Relaxed structures: R-3 ZnPtF6(01-12) on Fd-3m Si(110)

3 cells of ZnPtF6(01-12) on 4 of Si(110), with [01-1-1] along [001]; the film is strained by +4.8% and +0.9% in the plane and −0.3% along its normal. The learned potential PET-MAD placed the film on the substrate, for up to three pairs of terminations. DFT then relaxed up to 6 Å on each side of the interface, with the rest of the substrate held and the rest of the film rigid, and the same atoms of each slab alone.

The interface (90 F, 8 H, 15 Pt, 96 Si and 15 Zn atoms), relaxed in r2SCAN+rVV10:
224
Lattice="0 5.431 0 -15.3612 0 0 0 0 56" pbc="T T F"
H -15.353 2.223 7.298
H -11.513 2.223 7.298
H -7.673 2.223 7.298
H -3.832 2.223 7.298
H -13.43 4.58 7.298
H -9.589 4.58 7.298
H -5.749 4.58 7.298
H -1.909 4.58 7.298
Si -13.434 0.02 8.513
Si -9.593 0.02 8.513
Si -5.753 0.02 8.513
Si -1.913 0.02 8.513
Si -15.353 1.355 8.514
Si -11.513 1.355 8.514
Si -7.672 1.355 8.514
Si -3.832 1.355 8.514
Si -15.355 2.723 10.414
Si -11.515 2.723 10.414
Si -7.675 2.723 10.414
Si -3.834 2.723 10.414
Si -13.434 4.077 10.412
Si -9.594 4.077 10.412
Si -5.754 4.077 10.412
Si -1.913 4.077 10.412
Si -13.439 0.004 12.328
Si -9.598 0.004 12.328
Si -5.758 0.004 12.328
Si -1.918 0.004 12.328
Si -15.357 1.359 12.326
Si -11.517 1.359 12.326
Si -7.677 1.359 12.326
Si -3.836 1.359 12.326
Si -11.521 2.716 14.241
Si -7.681 2.716 14.241
Si -3.84 2.716 14.241
Si 0 2.716 14.241
Si -13.441 4.073 14.241
Si -9.601 4.073 14.241
Si -5.76 4.073 14.241
Si -1.92 4.073 14.241
Si -13.441 0 16.161
Si -9.601 0 16.161
Si -5.76 0 16.161
Si -1.92 0 16.161
Si -11.521 1.358 16.161
Si -7.681 1.358 16.161
Si -3.84 1.358 16.161
Si 0 1.358 16.161
Si -11.521 2.716 18.081
Si -7.681 2.716 18.081
Si -3.84 2.716 18.081
Si 0 2.716 18.081
Si -13.441 4.073 18.081
Si -9.601 4.073 18.081
Si -5.76 4.073 18.081
Si -1.92 4.073 18.081
Si -13.441 0 20.001
Si -9.601 0 20.001
Si -5.76 0 20.001
Si -1.92 0 20.001
Si -11.521 1.358 20.001
Si -7.681 1.358 20.001
Si -3.84 1.358 20.001
Si 0 1.358 20.001
Si -11.521 2.716 21.922
Si -7.681 2.716 21.922
Si -3.84 2.716 21.922
Si 0 2.716 21.922
Si -13.441 4.073 21.922
Si -9.601 4.073 21.922
Si -5.76 4.073 21.922
Si -1.92 4.073 21.922
Si -13.441 0 23.842
Si -9.601 0 23.842
Si -5.76 0 23.842
Si -1.92 0 23.842
Si -11.521 1.358 23.842
Si -7.681 1.358 23.842
Si -3.84 1.358 23.842
Si 0 1.358 23.842
Si -7.677 2.724 25.739
Si -13.429 4.06 25.73
Si -5.729 4.054 25.739
Si -1.935 4.061 25.721
Si -11.495 2.708 25.767
Si -3.837 2.685 25.825
Si -0.001 2.734 25.764
Si -9.598 4.088 25.807
Si -13.442 0.039 27.583
Si -1.928 0.041 27.57
Si -7.66 1.277 27.576
Si -11.491 1.35 27.686
Si -15.356 1.394 27.704
Si -5.716 5.384 27.655
Si -9.586 5.377 27.802
Si -3.836 1.39 27.865
Si -7.708 2.619 29.448
Si -11.505 2.806 29.534
Si -13.374 4.175 29.51
Si -1.883 4.179 29.502
Si -15.322 2.868 29.579
Si -5.828 4.007 29.58
Si -9.529 4.011 29.794
Si -3.792 2.873 29.853
F -1.809 0.019 30.486
F -7.79 1.481 30.626
F -13.156 5.36 30.576
F -6.007 5.151 30.674
F -11.74 2.041 30.911
F -0.061 2.022 31.049
Pt -9.01 4.596 31.899
F -10.425 0.503 32.025
F -15.163 4.815 31.974
F -5.327 1.564 32.141
F -7.434 3.373 32.141
Pt -3.661 2.577 32.276
Pt -14.171 3.121 32.344
F -2.742 0.829 32.518
F -1.996 3.569 32.518
F -4.604 4.21 32.534
F -13.359 1.394 32.845
Zn -7.17 1.599 32.794
Zn -1.222 5.382 33.232
F -12.852 4.128 33.326
Zn -11.781 0.359 33.431
F -7.979 0.142 33.567
F -1.247 1.792 34.527
F -10.515 4.784 34.509
F -11.39 1.969 34.574
F -6.282 2.06 34.573
F -0.244 4.609 34.614
F -13.735 1.136 35.73
F -3.531 1.064 35.722
F -2.97 3.751 35.691
F -8.698 1.228 35.836
F -7.971 3.83 35.796
F -13.08 3.836 35.858
Zn -9.689 4.896 36.229
Pt -1.962 2.14 36.299
Pt -12.184 2.175 36.33
Pt -7.096 2.188 36.331
Zn -14.744 4.884 36.3
Zn -4.539 4.87 36.389
F -11.335 0.501 36.846
F -6.215 0.501 36.846
F -1.094 0.501 36.846
F -10.633 3.194 36.876
F -5.512 3.194 36.876
F -0.392 3.194 36.876
F -12.964 2.417 38.094
F -7.844 2.417 38.094
F -2.724 2.417 38.094
F -14 5.129 38.13
F -8.88 5.129 38.13
F -3.759 5.129 38.13
F -11.209 4.35 39.343
F -6.089 4.35 39.343
F -0.968 4.35 39.343
F -10.514 1.615 39.375
F -5.393 1.615 39.375
F -0.273 1.615 39.375
Zn -12.204 2.658 39.91
Zn -7.084 2.658 39.91
Zn -1.964 2.658 39.91
Pt -14.764 5.373 39.908
Pt -9.644 5.373 39.908
Pt -4.524 5.373 39.908
F -13.895 3.698 40.439
F -8.775 3.698 40.439
F -3.655 3.698 40.439
F -13.193 0.96 40.469
F -8.073 0.96 40.469
F -2.952 0.96 40.469
F -10.404 0.182 41.687
F -5.284 0.182 41.687
F -0.163 0.182 41.687
F -11.44 2.895 41.723
F -6.319 2.895 41.723
F -1.199 2.895 41.723
F -13.769 2.116 42.936
F -8.649 2.116 42.936
F -3.529 2.116 42.936
F -13.074 4.812 42.968
F -7.953 4.812 42.968
F -2.833 4.812 42.968
Zn -14.746 0.426 43.531
Zn -9.626 0.426 43.531
Zn -4.506 0.426 43.531
Pt -12.205 3.142 43.487
Pt -7.085 3.142 43.487
Pt -1.964 3.142 43.487
F -11.305 1.494 44.039
F -6.184 1.494 44.039
F -1.064 1.494 44.039
F -10.636 4.162 44.066
F -5.516 4.162 44.066
F -0.396 4.162 44.066
F -13.019 3.376 45.242
F -7.898 3.376 45.242
F -2.778 3.376 45.242
F -14.019 0.658 45.369
F -8.899 0.658 45.369
F -3.779 0.658 45.369
F -10.574 2.532 46.734
F -5.453 2.532 46.734
F -0.333 2.532 46.734
F -11.194 5.233 46.757
F -6.074 5.233 46.757
F -0.954 5.233 46.757
Zn -12.253 3.576 47.029
Zn -7.132 3.576 47.029
Zn -2.012 3.576 47.029
Pt -14.745 0.883 47.217
Pt -9.625 0.883 47.217
Pt -4.505 0.883 47.217
F -13.175 1.952 47.701
F -8.054 1.952 47.701
F -2.934 1.952 47.701
F -13.775 4.679 47.712
F -8.654 4.679 47.712
F -3.534 4.679 47.712
F -10.306 1.078 48.966
F -5.186 1.078 48.966
F -0.066 1.078 48.966

The strained slab of R-3 ZnPtF6(01-12) alone (90 F, 15 Pt and 15 Zn atoms), relaxed in r2SCAN+rVV10:
120
Lattice="0 5.431 0 -15.3612 0 0 0 0 32" pbc="T T F"
F -14.011 4.257 6.947
F -8.89 4.257 6.947
F -3.772 4.257 6.947
F -10.525 0.645 8.21
F -5.405 0.645 8.21
F -0.284 0.646 8.21
F -11.121 3.38 8.23
F -6.001 3.38 8.23
F -0.88 3.38 8.23
Pt -14.673 4.45 8.706
Pt -9.552 4.45 8.705
Pt -4.432 4.45 8.706
Zn -12.045 1.753 8.885
Zn -6.924 1.753 8.885
Zn -1.804 1.753 8.885
F -13.097 0.096 9.15
F -7.976 0.096 9.15
F -2.856 0.096 9.15
F -13.713 2.805 9.173
F -8.593 2.804 9.174
F -3.473 2.804 9.173
F -10.258 4.67 10.56
F -5.139 4.669 10.56
F -0.018 4.67 10.56
F -11.273 1.945 10.674
F -6.153 1.945 10.674
F -1.032 1.945 10.674
F -13.646 1.167 11.856
F -8.525 1.167 11.856
F -3.405 1.167 11.855
F -12.974 3.828 11.884
F -7.854 3.828 11.884
F -2.733 3.828 11.884
Pt -12.078 2.182 12.426
Pt -6.957 2.182 12.426
Pt -1.837 2.182 12.426
Zn -14.656 4.897 12.382
Zn -9.536 4.897 12.382
Zn -4.416 4.897 12.382
F -11.213 0.512 12.941
F -6.093 0.512 12.941
F -0.973 0.512 12.941
F -10.511 3.204 12.97
F -5.391 3.204 12.97
F -0.27 3.204 12.97
F -12.843 2.427 14.189
F -7.722 2.427 14.189
F -2.602 2.427 14.189
F -13.878 5.14 14.224
F -8.758 5.14 14.224
F -3.637 5.14 14.224
F -11.088 4.361 15.437
F -5.967 4.361 15.437
F -0.847 4.361 15.437
F -10.392 1.626 15.469
F -5.271 1.626 15.469
F -0.151 1.626 15.469
Zn -12.083 2.668 16.004
Zn -6.962 2.668 16.004
Zn -1.842 2.668 16.004
Pt -14.643 5.383 16.002
Pt -9.522 5.383 16.002
Pt -4.402 5.383 16.002
F -13.774 3.709 16.533
F -8.653 3.709 16.533
F -3.533 3.709 16.533
F -13.071 0.97 16.563
F -7.951 0.97 16.563
F -2.83 0.97 16.563
F -10.283 0.193 17.782
F -5.162 0.193 17.782
F -0.042 0.193 17.782
F -11.318 2.906 17.817
F -6.198 2.906 17.817
F -1.077 2.906 17.817
F -13.648 2.127 19.03
F -8.527 2.127 19.03
F -3.407 2.127 19.03
F -12.952 4.823 19.062
F -7.832 4.823 19.062
F -2.711 4.823 19.062
Zn -14.625 0.437 19.625
Zn -9.504 0.437 19.625
Zn -4.384 0.437 19.625
Pt -12.083 3.153 19.581
Pt -6.963 3.153 19.581
Pt -1.842 3.153 19.581
F -11.183 1.505 20.133
F -6.063 1.505 20.133
F -0.942 1.505 20.133
F -10.515 4.173 20.16
F -5.394 4.173 20.16
F -0.274 4.173 20.16
F -12.897 3.386 21.336
F -7.777 3.386 21.336
F -2.656 3.386 21.336
F -13.898 0.669 21.463
F -8.777 0.669 21.463
F -3.657 0.669 21.463
F -10.452 2.542 22.828
F -5.332 2.542 22.828
F -0.211 2.542 22.828
F -11.073 5.243 22.851
F -5.952 5.243 22.851
F -0.832 5.243 22.851
Zn -12.131 3.586 23.123
Zn -7.011 3.586 23.123
Zn -1.89 3.586 23.123
Pt -14.624 0.893 23.311
Pt -9.503 0.893 23.311
Pt -4.383 0.893 23.311
F -13.053 1.962 23.796
F -7.933 1.962 23.796
F -2.812 1.962 23.796
F -13.653 4.69 23.806
F -8.533 4.69 23.806
F -3.412 4.69 23.806
F -15.305 1.089 25.06
F -10.185 1.089 25.06
F -5.064 1.089 25.06
